Relaxed structures: Co3AsO8

In Co3AsO8, one As atom in 4 was replaced by Te or Bi. All runs used one cell of 48 atoms, in which the atoms and the lattice relaxed.

Co3AsO8 (R-3m), spin-polarized, relaxed in r2SCAN+rVV10:
{"group": "R-3m", "cell": {"a": 5.562, "c": 13.634}, "sites": [["As", "3a", 0, 0, 0], ["Co", "9d", 0, 0.5, 0.5], ["O", "6c", 0, 0, 0.2316], ["O", "18h", 0.0342, 0.5171, 0.7519]]}

Co3AsO8 (R-3m), spin-polarized, relaxed in HSE06:
{"group": "R-3m", "cell": {"a": 5.611, "c": 13.556}, "sites": [["As", "3a", 0, 0, 0], ["Co", "9d", 0, 0.5, 0.5], ["O", "6c", 0, 0, 0.2292], ["O", "18h", 0.0395, 0.5197, 0.7518]]}

Te substituting for As in Co3AsO8 (R-3m), 1 in 4, spin-polarized, relaxed in PBEsol:
{"group": "R-3m", "cell": {"a": 11.166, "c": 13.955}, "sites": [["As", "9e", 0, 0.5, 0], ["Co", "18g", 0, 0.2497, 0.5], ["Co", "18h", 0.084, 0.168, 0.1711], ["O", "6c", 0, 0, 0.2323], ["O", "18h", 0.0007, 0.5004, 0.7711], ["O", "18h", 0.0778, 0.1555, 0.9074], ["O", "18h", 0.0921, 0.1841, 0.4199], ["O", "36i", 0.0174, 0.2594, 0.248], ["Te", "3a", 0, 0, 0]]}

Te substituting for As in Co3AsO8 (R-3m), 1 in 4, spin-polarized, relaxed in r2SCAN+rVV10:
{"group": "R-3m", "cell": {"a": 11.144, "c": 13.814}, "sites": [["As", "9e", 0, 0.5, 0], ["Co", "18g", 0, 0.2495, 0.5], ["Co", "18h", 0.084, 0.1681, 0.171], ["O", "6c", 0, 0, 0.2328], ["O", "18h", 0.0001, 0.5001, 0.7705], ["O", "18h", 0.0777, 0.1553, 0.9095], ["O", "18h", 0.0918, 0.1837, 0.4185], ["O", "36i", 0.0176, 0.2596, 0.2491], ["Te", "3a", 0, 0, 0]]}

Te substituting for As in Co3AsO8 (R-3m), 1 in 4, spin-polarized, relaxed in HSE06:
{"group": "R-3m", "cell": {"a": 11.232, "c": 13.75}, "sites": [["As", "9e", 0, 0.5, 0], ["Co", "18g", 0, 0.2477, 0.5], ["Co", "18h", 0.0846, 0.1692, 0.1707], ["O", "6c", 0, 0, 0.2295], ["O", "18h", 0.0033, 0.5017, 0.2287], ["O", "18h", 0.0763, 0.1525, 0.9099], ["O", "18h", 0.0922, 0.1844, 0.418], ["O", "36i", 0.0212, 0.2631, 0.2488], ["Te", "3a", 0, 0, 0]]}

Bi substituting for As in Co3AsO8 (R-3m), 1 in 4, spin-polarized, relaxed in r2SCAN:
{"group": "R-3m", "cell": {"a": 11.171, "c": 14.159}, "sites": [["As", "9e", 0, 0.5, 0], ["Bi", "3a", 0, 0, 0], ["Co", "18g", 0, 0.2508, 0.5], ["Co", "18h", 0.0831, 0.1661, 0.1768], ["O", "6c", 0, 0, 0.2407], ["O", "18h", 0.004, 0.502, 0.7747], ["O", "18h", 0.0793, 0.1585, 0.8941], ["O", "18h", 0.093, 0.186, 0.4198], ["O", "36i", 0.0179, 0.2608, 0.2513]]}

Bi substituting for As in Co3AsO8 (R-3m), 1 in 4, spin-polarized, relaxed in PBEsol:
{"group": "R-3m", "cell": {"a": 11.142, "c": 14.256}, "sites": [["As", "9e", 0, 0.5, 0], ["Bi", "3a", 0, 0, 0], ["Co", "18g", 0, 0.2491, 0.5], ["Co", "18h", 0.083, 0.1661, 0.1766], ["O", "6c", 0, 0, 0.2404], ["O", "18h", 0.0039, 0.5019, 0.7744], ["O", "18h", 0.0798, 0.1595, 0.8915], ["O", "18h", 0.0918, 0.1836, 0.4201], ["O", "36i", 0.0177, 0.2623, 0.25]]}

Bi substituting for As in Co3AsO8 (R-3m), 1 in 4, spin-polarized, relaxed in r2SCAN+rVV10:
{"group": "R-3m", "cell": {"a": 11.117, "c": 14.107}, "sites": [["As", "9e", 0, 0.5, 0], ["Bi", "3a", 0, 0, 0], ["Co", "18g", 0, 0.2508, 0.5], ["Co", "18h", 0.083, 0.1661, 0.1766], ["O", "6c", 0, 0, 0.2412], ["O", "18h", 0.004, 0.502, 0.7739], ["O", "18h", 0.0798, 0.1596, 0.8944], ["O", "18h", 0.0925, 0.185, 0.4196], ["O", "36i", 0.0171, 0.2605, 0.2513]]}
